Relaxed structures from a DFT study of these cases:
- tetrakis(dimethylamido)hafnium adsorbed on bare CoSi2(111), ending in a Si-Co-Si trilayer
- the reaction Hf(NMe2)4 → Hf(NMe2)3* + NMe2* (Hf(NMe2)4 = tetrakis(dimethylamido)hafnium) on bare CoSi2(111), ending in a Si-Co-Si trilayer
- the reaction Hf(NMe2)4 → C8H23HfN4* + H* (by C-H scission; Hf(NMe2)4 = tetrakis(dimethylamido)hafnium) on bare CoSi2(111), ending in a Si-Co-Si trilayer

They can include metastable forms and reference structures, such as a clean host or a free molecule. Learned potentials proposed many of the starting structures, and made any amorphous part.

A slab (27 Co and 54 Si atoms), relaxed in r2SCAN+rVV10 with the first 27 atoms held:
81
Lattice="11.2586 0 0 -5.6293 9.7502 0 0 0 30" pbc="T T F"
Si 0 0 6
Si 3.753 0 6
Si 7.506 0 6
Si -1.876 3.25 6
Si 1.876 3.25 6
Si 5.629 3.25 6
Si -3.753 6.5 6
Si 0 6.5 6
Si 3.753 6.5 6
Co 0 2.167 6.766
Co 3.753 2.167 6.766
Co 7.506 2.167 6.766
Co -1.876 5.417 6.766
Co 1.876 5.417 6.766
Co 5.629 5.417 6.766
Co -3.753 8.667 6.766
Co 0 8.667 6.766
Co 3.753 8.667 6.766
Si 1.876 1.083 7.532
Si 5.629 1.083 7.532
Si 9.382 1.083 7.532
Si 0 4.333 7.532
Si 3.753 4.333 7.532
Si 7.506 4.333 7.532
Si -1.876 7.583 7.532
Si 1.876 7.583 7.532
Si 5.629 7.583 7.532
Si 0.005 2.163 9.042
Si 3.759 2.163 9.042
Si 7.511 2.163 9.041
Si -1.872 5.414 9.042
Si 1.882 5.413 9.043
Si 5.635 5.413 9.041
Si -3.748 8.663 9.041
Si 0.005 8.664 9.042
Si 3.759 8.664 9.042
Co 1.882 1.08 9.844
Co 5.634 1.08 9.845
Co 9.387 1.08 9.844
Co 0.005 4.33 9.844
Co 3.759 4.33 9.844
Co 7.51 4.33 9.844
Co -1.872 7.581 9.844
Co 1.882 7.581 9.844
Co 5.635 7.58 9.844
Si -1.872 3.247 10.635
Si 1.881 3.247 10.632
Si 5.634 3.247 10.637
Si -3.748 6.497 10.637
Si 0.005 6.498 10.633
Si 3.758 6.497 10.634
Si -5.624 9.747 10.635
Si -1.871 9.747 10.635
Si 1.881 9.747 10.635
Si 1.887 1.077 12.139
Si 5.64 1.077 12.139
Si 9.392 1.077 12.139
Si 0.01 4.327 12.139
Si 3.764 4.327 12.14
Si 7.516 4.327 12.138
Si -1.867 7.576 12.139
Si 1.887 7.577 12.139
Si 5.64 7.576 12.139
Co -1.867 3.245 12.931
Co 1.885 3.244 12.926
Co 5.639 3.245 12.933
Co -3.744 6.493 12.933
Co 0.009 6.494 12.929
Co 3.762 6.494 12.929
Co -5.62 9.745 12.93
Co -1.868 9.744 12.93
Co 1.886 9.744 12.931
Si 0.005 2.162 13.586
Si 3.76 2.163 13.586
Si 7.512 2.162 13.588
Si -1.871 5.413 13.588
Si 1.883 5.414 13.585
Si 5.634 5.414 13.589
Si -3.748 8.661 13.587
Si 0.007 8.663 13.586
Si 3.76 8.663 13.587

A slab (8 C, 27 Co, 24 H, 1 Hf, 4 N and 54 Si atoms), relaxed in r2SCAN+rVV10 with the first 27 atoms held:
118
Lattice="11.2586 0 0 -5.6293 9.7502 0 0 0 30" pbc="T T F"
Si 0 0 6
Si 3.753 0 6
Si 7.506 0 6
Si -1.876 3.25 6
Si 1.876 3.25 6
Si 5.629 3.25 6
Si -3.753 6.5 6
Si 0 6.5 6
Si 3.753 6.5 6
Co 0 2.167 6.766
Co 3.753 2.167 6.766
Co 7.506 2.167 6.766
Co -1.876 5.417 6.766
Co 1.876 5.417 6.766
Co 5.629 5.417 6.766
Co -3.753 8.667 6.766
Co 0 8.667 6.766
Co 3.753 8.667 6.766
Si 1.876 1.083 7.532
Si 5.629 1.083 7.532
Si 9.382 1.083 7.532
Si 0 4.333 7.532
Si 3.753 4.333 7.532
Si 7.506 4.333 7.532
Si -1.876 7.584 7.532
Si 1.876 7.584 7.532
Si 5.629 7.584 7.532
Si 0.001 2.165 9.049
Si 3.756 2.152 9.042
Si 7.513 2.164 9.049
Si -1.873 5.42 9.04
Si 1.864 5.421 9.044
Si 5.648 5.421 9.045
Si -3.745 8.663 9.041
Si -0.002 8.662 9.041
Si 3.756 8.67 9.049
Co 1.878 1.075 9.843
Co 5.638 1.074 9.842
Co 9.387 1.084 9.839
Co -0.007 4.329 9.849
Co 3.757 4.333 9.806
Co 7.522 4.329 9.849
Co -1.873 7.581 9.84
Co 1.876 7.588 9.844
Co 5.637 7.588 9.845
Si 1.876 3.246 10.546
Si 5.639 3.245 10.543
Si 3.757 6.504 10.545
Si 0.003 0 10.618
Si 7.513 0 10.619
Si -1.871 3.241 10.64
Si -3.743 6.498 10.62
Si -0.001 6.499 10.62
Si -1.872 9.743 10.617
Si 1.862 1.065 12.144
Si 5.66 1.065 12.144
Si 9.39 1.081 12.119
Si 3.76 4.331 12.078
Si -1.868 7.577 12.124
Si 1.879 7.611 12.145
Si 5.643 7.611 12.146
Si -0.026 4.312 12.155
Si 7.547 4.313 12.155
Co 1.895 3.256 12.813
Co 5.623 3.256 12.809
Co 3.759 6.49 12.816
Co 3.759 0.005 12.906
Co 7.563 0.027 12.943
Co 11.214 0.027 12.944
Co -3.746 6.494 12.91
Co 0.006 6.494 12.909
Co 9.388 3.177 12.979
Si 1.891 5.414 13.444
Si 5.625 5.414 13.445
Si 3.758 2.178 13.468
Si -1.871 5.41 13.55
Si -3.739 8.665 13.52
Si -0.004 8.664 13.518
Si 3.759 8.601 13.639
Si 0.086 2.188 13.653
Si 7.429 2.188 13.653
Hf 9.387 1.094 15.413
N 0.12 2.206 15.525
N 7.393 2.206 15.525
H 5.831 8.15 15.455
H 1.686 8.155 15.458
N 3.759 8.558 15.518
H -0.52 4.225 15.684
H 8.031 4.225 15.686
H 1.115 0.353 15.779
H 6.398 0.353 15.776
H 1.228 3.976 15.804
H 6.284 3.975 15.8
H 2.134 1.773 16.02
H 5.38 1.771 16.021
C 0.252 3.567 16.085
C 7.259 3.566 16.085
H 2.673 6.838 16.089
H 4.842 6.837 16.092
C 2.548 7.925 16.084
C 4.97 7.924 16.084
C 1.132 1.362 16.189
C 6.382 1.36 16.188
H 2.343 8.27 17.097
H 5.178 8.271 17.095
H 0.189 3.534 17.172
H 7.319 3.534 17.171
H 0.923 1.326 17.262
H 6.592 1.322 17.26
H 9.383 3.16 17.387
N 9.386 1.04 17.491
C 9.383 2.351 18.116
H 3.762 8.8 18.224
C 9.39 0.076 18.57
H -0.993 2.49 18.76
H 8.499 2.487 18.758
H 8.507 0.205 19.218
H 10.273 0.209 19.215

A slab (8 C, 27 Co, 24 H, 1 Hf, 4 N and 54 Si atoms), relaxed in r2SCAN+rVV10 with the first 27 atoms held:
118
Lattice="11.2586 0 0 -5.6293 9.7502 0 0 0 30" pbc="T T F"
Si 0 0 6
Si 3.753 0 6
Si 7.506 0 6
Si -1.876 3.25 6
Si 1.876 3.25 6
Si 5.629 3.25 6
Si -3.753 6.5 6
Si 0 6.5 6
Si 3.753 6.5 6
Co 0 2.167 6.766
Co 3.753 2.167 6.766
Co 7.506 2.167 6.766
Co -1.876 5.417 6.766
Co 1.876 5.417 6.766
Co 5.629 5.417 6.766
Co -3.753 8.667 6.766
Co 0 8.667 6.766
Co 3.753 8.667 6.766
Si 1.876 1.083 7.532
Si 5.629 1.083 7.532
Si 9.382 1.083 7.532
Si 0 4.333 7.532
Si 3.753 4.333 7.532
Si 7.506 4.333 7.532
Si -1.876 7.584 7.532
Si 1.876 7.584 7.532
Si 5.629 7.584 7.532
Si 7.506 2.149 9.045
Si 0.007 2.162 9.049
Si 3.755 2.163 9.049
Si -1.861 5.425 9.045
Si 1.88 5.422 9.041
Si 5.621 5.421 9.041
Si -3.749 8.666 9.049
Si 0.007 8.663 9.041
Si 3.75 8.661 9.041
Co 1.884 1.079 9.839
Co 9.39 1.073 9.843
Co 0.013 4.331 9.844
Co 3.751 4.332 9.842
Co 7.511 4.33 9.807
Co 1.88 7.582 9.84
Co 5.629 7.586 9.841
Co 5.627 1.073 9.85
Co -1.869 7.591 9.85
Si -1.867 3.244 10.545
Si 5.629 3.245 10.548
Si -3.749 6.502 10.548
Si 1.883 3.245 10.616
Si 0.008 6.501 10.621
Si 3.752 6.5 10.616
Si -5.622 9.747 10.616
Si -1.875 9.749 10.638
Si 1.879 9.743 10.622
Si 1.885 1.078 12.119
Si 9.412 1.059 12.145
Si 0.036 4.319 12.146
Si 3.737 4.316 12.143
Si 7.514 4.329 12.078
Si 1.882 7.58 12.123
Si 5.636 7.605 12.142
Si 5.606 1.059 12.156
Si -1.867 7.615 12.156
Co -1.876 3.25 12.814
Co 5.648 3.253 12.816
Co 7.513 6.482 12.815
Co 0.056 0.024 12.939
Co 1.883 3.189 12.938
Co 0.002 6.498 12.912
Co 3.766 6.492 12.905
Co 1.879 9.749 12.913
Co 3.698 0.031 12.977
Si 7.515 2.174 13.45
Si -1.879 5.405 13.45
Si 1.886 5.422 13.518
Si 5.646 5.407 13.471
Si 3.752 8.655 13.518
Si -0.05 2.195 13.637
Si 0.001 8.666 13.552
Si 3.817 2.221 13.653
Si -3.768 8.583 13.653
H 9.779 0.629 15.444
Hf 1.89 1.074 15.419
H 0.578 4.221 15.437
N -0.088 2.217 15.515
N 3.847 2.24 15.527
N -3.77 8.546 15.526
H 5.268 0.671 15.692
H -1.699 8.107 15.696
H 5.933 2.305 15.81
H 2.74 4.029 15.779
H -2.777 6.708 15.799
H 5.385 8.595 15.77
H 4.478 4.201 16.019
H 6.117 7.012 16.027
C 10.019 1.48 16.081
C 5.087 1.67 16.091
H 9.143 2.134 16.105
C -0.029 3.583 16.08
H -1.036 4.008 16.114
C -2.655 7.757 16.089
C 3.622 3.539 16.189
C 6.252 8.087 16.188
H 10.224 1.113 17.086
H 0.402 3.592 17.081
H 5.025 1.633 17.177
H -2.66 7.822 17.176
H 3.486 3.377 17.262
H 6.319 8.295 17.26
H 3.669 0.043 17.409
N 1.833 1.106 17.496
C 2.963 0.451 18.131
H 0.108 2.109 18.216
C 0.993 1.594 18.569
H 3.521 1.149 18.776
H -2.994 9.369 18.775
H 0.658 0.766 19.215
H 1.546 2.292 19.217

A slab (8 C, 27 Co, 24 H, 1 Hf, 4 N and 54 Si atoms), relaxed in r2SCAN+rVV10 with the first 27 atoms held:
118
Lattice="11.2586 0 0 -5.6293 9.7502 0 0 0 30" pbc="T T F"
Si 0 0 6
Si 3.753 0 6
Si 7.506 0 6
Si -1.876 3.25 6
Si 1.876 3.25 6
Si 5.629 3.25 6
Si -3.753 6.5 6
Si 0 6.5 6
Si 3.753 6.5 6
Co 0 2.167 6.766
Co 3.753 2.167 6.766
Co 7.506 2.167 6.766
Co -1.876 5.417 6.766
Co 1.876 5.417 6.766
Co 5.629 5.417 6.766
Co -3.753 8.667 6.766
Co 0 8.667 6.766
Co 3.753 8.667 6.766
Si 1.876 1.083 7.532
Si 5.629 1.083 7.532
Si 9.382 1.083 7.532
Si 0 4.333 7.532
Si 3.753 4.333 7.532
Si 7.506 4.333 7.532
Si -1.876 7.584 7.532
Si 1.876 7.584 7.532
Si 5.629 7.584 7.532
Si -0.001 2.17 9.04
Si 3.752 2.161 9.041
Si 7.514 2.163 9.041
Si 5.631 5.422 9.04
Si -3.745 8.663 9.039
Si 3.753 8.66 9.039
Si -1.877 5.416 9.054
Si 1.879 5.414 9.054
Si 0.005 8.666 9.054
Co 1.872 1.08 9.823
Co 5.639 1.086 9.845
Co 9.389 1.072 9.825
Co 3.759 4.325 9.845
Co 7.502 4.333 9.842
Co 5.639 7.587 9.826
Co 0.001 4.341 9.853
Co -1.864 7.576 9.851
Co 1.874 7.576 9.851
Si 3.756 0 10.554
Si 1.878 3.249 10.587
Si 5.635 3.248 10.633
Si 9.382 3.245 10.556
Si -3.745 6.497 10.597
Si 3.76 6.498 10.56
Si -5.626 9.746 10.614
Si 1.879 9.744 10.596
Si 0.005 6.499 10.664
Si 1.875 1.088 12.099
Si 5.642 1.086 12.145
Si 9.384 1.067 12.102
Si 3.766 4.32 12.145
Si 7.503 4.332 12.138
Si 5.652 7.578 12.105
Si 0.005 4.369 12.175
Si -1.839 7.569 12.17
Si 1.861 7.561 12.17
Co 3.753 0.002 12.817
Co -1.871 3.249 12.819
Co 3.764 6.497 12.825
Co 5.636 3.245 12.94
Co 1.872 3.264 12.872
Co -3.72 6.493 12.888
Co -5.624 9.743 12.917
Co 1.869 9.73 12.885
Co 0.01 6.503 13.039
Si 0.009 2.152 13.461
Si 3.742 2.156 13.51
Si 7.532 2.163 13.5
Si 5.635 5.43 13.509
Si -3.758 8.664 13.478
Si 3.759 8.672 13.484
Si -1.879 5.386 13.67
Si 1.923 5.41 13.66
Si -0.023 8.698 13.658
H -0.289 3.81 15.592
N -1.806 5.288 15.618
N 1.956 5.488 15.589
N -0.149 8.731 15.597
Hf 0.011 6.527 15.71
H -2.146 7.996 15.714
H 5.903 1.039 15.775
H 9.362 3.172 15.794
H 1.7 3.401 15.842
H -3.57 6.425 15.846
H 3.872 6.391 15.766
H 2.549 7.528 15.81
H -2.017 9.731 15.789
H 1.682 9.739 15.946
C -1.246 4.002 16.086
H 7.476 4.691 16.051
C 2.854 6.525 16.142
C -1.53 8.809 16.121
C 6.255 0.088 16.191
H 3.315 3.993 16.204
C 2.248 4.225 16.294
C -3.111 5.531 16.263
H -1.1 4.001 17.167
H 2.841 6.473 17.231
H -1.515 8.742 17.213
H 6.112 0.106 17.273
H -2.996 5.641 17.343
H 1.979 4.331 17.351
N -0.002 6.577 17.827
H 1.506 8.078 17.813
H -1.479 5.207 18.489
C 0.876 7.522 18.503
C -0.768 5.93 18.873
H 0.297 8.258 19.086
H 1.542 7.01 19.216
H -1.339 6.667 19.461
H -0.111 5.403 19.584

A slab (8 C, 27 Co, 24 H, 1 Hf, 4 N and 54 Si atoms), relaxed in r2SCAN+rVV10 with the first 27 atoms held:
118
Lattice="11.2586 0 0 -5.6293 9.7502 0 0 0 30" pbc="T T F"
Si 0 0 6
Si 3.753 0 6
Si 7.506 0 6
Si -1.876 3.25 6
Si 1.876 3.25 6
Si 5.629 3.25 6
Si -3.753 6.5 6
Si 0 6.5 6
Si 3.753 6.5 6
Co 0 2.167 6.766
Co 3.753 2.167 6.766
Co 7.506 2.167 6.766
Co -1.876 5.417 6.766
Co 1.876 5.417 6.766
Co 5.629 5.417 6.766
Co -3.753 8.667 6.766
Co 0 8.667 6.766
Co 3.753 8.667 6.766
Si 1.876 1.083 7.532
Si 5.629 1.083 7.532
Si 9.382 1.083 7.532
Si 0 4.333 7.532
Si 3.753 4.333 7.532
Si 7.506 4.333 7.532
Si -1.876 7.584 7.532
Si 1.876 7.584 7.532
Si 5.629 7.584 7.532
Si -0.016 2.184 9.042
Si 3.752 2.162 9.042
Si 7.512 2.17 9.039
Si -1.88 5.41 9.035
Si 1.874 5.422 9.044
Si 5.639 5.413 9.04
Si -3.743 8.635 9.043
Si 0.006 8.655 9.046
Si 3.75 8.659 9.044
Co 1.862 1.068 9.812
Co 5.635 1.08 9.842
Co 9.381 1.088 9.832
Co 3.757 4.332 9.845
Co 7.509 4.329 9.842
Co 5.637 7.569 9.834
Co -0.003 4.359 9.862
Co -1.851 7.56 9.862
Co 1.869 7.573 9.865
Si 1.872 3.246 10.526
Si -1.875 9.739 10.531
Si -1.873 3.253 10.633
Si 5.641 3.251 10.619
Si -3.743 6.492 10.633
Si 3.755 6.496 10.606
Si 1.878 9.746 10.595
Si 5.619 9.737 10.597
Si 0.017 6.504 10.713
Si 1.851 1.057 12.088
Si 5.64 1.076 12.147
Si 9.372 1.081 12.112
Si 7.517 4.33 12.128
Si 5.63 7.555 12.117
Si 3.766 4.332 12.151
Si 0.005 4.377 12.172
Si -1.831 7.55 12.172
Si 1.87 7.567 12.175
Co 1.866 3.227 12.779
Co -1.896 9.738 12.786
Co 5.639 3.245 12.916
Co -1.863 3.263 12.93
Co -3.726 6.489 12.93
Co 3.744 6.48 12.898
Co 1.866 9.741 12.881
Co 5.615 9.731 12.892
Co 0.041 6.52 13.124
Si 3.742 2.152 13.444
Si -0.016 2.133 13.458
Si 7.531 2.177 13.535
Si 5.654 5.421 13.548
Si -3.782 8.658 13.47
Si 3.746 8.656 13.519
Si -1.855 5.412 13.604
Si 1.907 5.35 13.693
Si -0.035 8.724 13.682
N -0.198 8.892 15.545
N 1.937 5.089 15.559
H -2.199 8.179 15.625
H 1.741 2.98 15.699
H 0.197 3.85 15.657
H 5.763 1.209 15.837
H 3.599 0.162 15.878
H 7.227 0.213 15.852
H 3.794 4.14 15.903
H 3.867 5.904 15.852
C 1.22 3.881 16.038
H -2.843 6.321 16.042
Hf 0.403 6.732 15.978
C -1.573 8.94 16.089
C 6.185 0.249 16.158
C 3.27 5.061 16.186
H 3.255 7.926 16.181
H 8.441 4.773 16.865
C -2.5 5.822 16.947
H 1.2 3.885 17.129
N -1.059 5.915 17.12
H 6.116 0.174 17.246
C 2.953 8.013 17.228
H -1.544 8.775 17.172
H 3.156 5.096 17.274
N 1.621 7.481 17.446
H 3 9.08 17.491
H -3.022 6.267 17.808
H 3.706 7.493 17.839
H -0.932 4.106 18.208
C -0.682 5.172 18.312
H 0.386 5.252 18.52
C 1.203 7.757 18.807
H 0.153 7.511 18.961
H 1.336 8.822 19.05
H -1.219 5.551 19.194
H 1.8 7.191 19.539

A slab (8 C, 27 Co, 24 H, 1 Hf, 4 N and 54 Si atoms), relaxed in r2SCAN+rVV10 with the first 27 atoms held:
118
Lattice="11.2586 0 0 -5.6293 9.7502 0 0 0 30" pbc="T T F"
Si 0 0 6
Si 3.753 0 6
Si 7.506 0 6
Si -1.876 3.25 6
Si 1.876 3.25 6
Si 5.629 3.25 6
Si -3.753 6.5 6
Si 0 6.5 6
Si 3.753 6.5 6
Co 0 2.167 6.766
Co 3.753 2.167 6.766
Co 7.506 2.167 6.766
Co -1.876 5.417 6.766
Co 1.876 5.417 6.766
Co 5.629 5.417 6.766
Co -3.753 8.667 6.766
Co 0 8.667 6.766
Co 3.753 8.667 6.766
Si 1.876 1.083 7.532
Si 5.629 1.083 7.532
Si 9.382 1.083 7.532
Si 0 4.333 7.532
Si 3.753 4.333 7.532
Si 7.506 4.333 7.532
Si -1.876 7.584 7.532
Si 1.876 7.584 7.532
Si 5.629 7.584 7.532
Si -0.005 2.163 9.049
Si 3.74 2.172 9.039
Si 7.519 2.181 9.045
Si -1.874 5.419 9.037
Si 1.859 5.408 9.041
Si 5.664 5.438 9.049
Si -3.74 8.666 9.028
Si -0.01 8.653 9.037
Si 3.778 8.667 9.046
Co 1.872 1.079 9.835
Co 5.621 1.086 9.827
Co 3.758 4.355 9.811
Co -1.873 7.576 9.833
Co 1.884 7.569 9.832
Co 9.385 1.088 9.873
Co -0.017 4.32 9.854
Co 7.534 4.329 9.878
Co 5.658 7.6 9.856
Si 1.877 3.25 10.535
Si 5.631 3.257 10.53
Si 1.871 9.742 10.474
Si -0.002 6.492 10.616
Si 3.773 6.522 10.586
Si -1.884 9.742 10.601
Si 0.005 0.013 10.655
Si -1.863 3.238 10.701
Si -3.738 6.501 10.652
Si 1.88 1.099 12.125
Si 5.609 1.117 12.128
Si 3.79 4.397 12.087
Si -1.854 7.571 12.102
Si 1.892 7.586 12.133
Si 5.673 7.625 12.144
Si 9.428 1.081 12.2
Si -0.015 4.32 12.165
Si 7.585 4.332 12.194
Co 7.492 0.02 12.711
Co 1.931 3.298 12.788
Co 5.642 3.301 12.79
Co 3.744 0.014 12.894
Co 0.013 6.492 12.911
Co 3.785 6.557 12.879
Co 0.014 0.055 13.007
Co -3.717 6.512 12.959
Co -1.828 3.19 13.069
Si 3.775 2.202 13.449
Si -0.015 8.669 13.434
Si 1.92 5.449 13.469
Si 5.632 5.462 13.498
Si 7.455 2.156 13.603
Si -1.854 5.413 13.607
Si -3.707 8.657 13.555
Si 3.725 8.711 13.635
Si 0.15 2.245 13.705
H -5.029 9.438 14.379
N 7.302 2.047 15.446
H 1.597 7.936 15.43
N 3.457 8.97 15.448
H 6.424 0.132 15.598
N 0.378 2.32 15.566
H 7.753 4.115 15.685
H -0.272 4.341 15.676
H 1.514 0.535 15.816
Hf 9.531 1.442 15.768
H 6.034 3.706 15.791
H 1.475 4.11 15.82
H 5.305 1.47 15.867
C 6.33 1.119 16.039
H 2.422 2.039 16.032
H 5.535 8.634 15.953
C 7.042 3.371 16.053
C 0.5 3.692 16.092
C 2.479 8.057 16.061
C 1.457 1.545 16.207
H 2.937 7.072 16.193
C 4.655 9.178 16.292
H 2.164 8.438 17.035
H 6.501 1.059 17.12
H 7.123 3.288 17.136
H 0.424 3.668 17.179
H 1.266 1.497 17.283
H 4.427 8.866 17.314
H -1.759 4.172 17.412
N 9.319 2.081 17.697
C -1.872 3.438 18.21
H 8.797 0.169 18.437
C 8.97 1.186 18.786
H 8.472 3.697 18.762
H -1.033 3.562 18.91
H 8.051 1.522 19.289
H 9.762 1.146 19.549
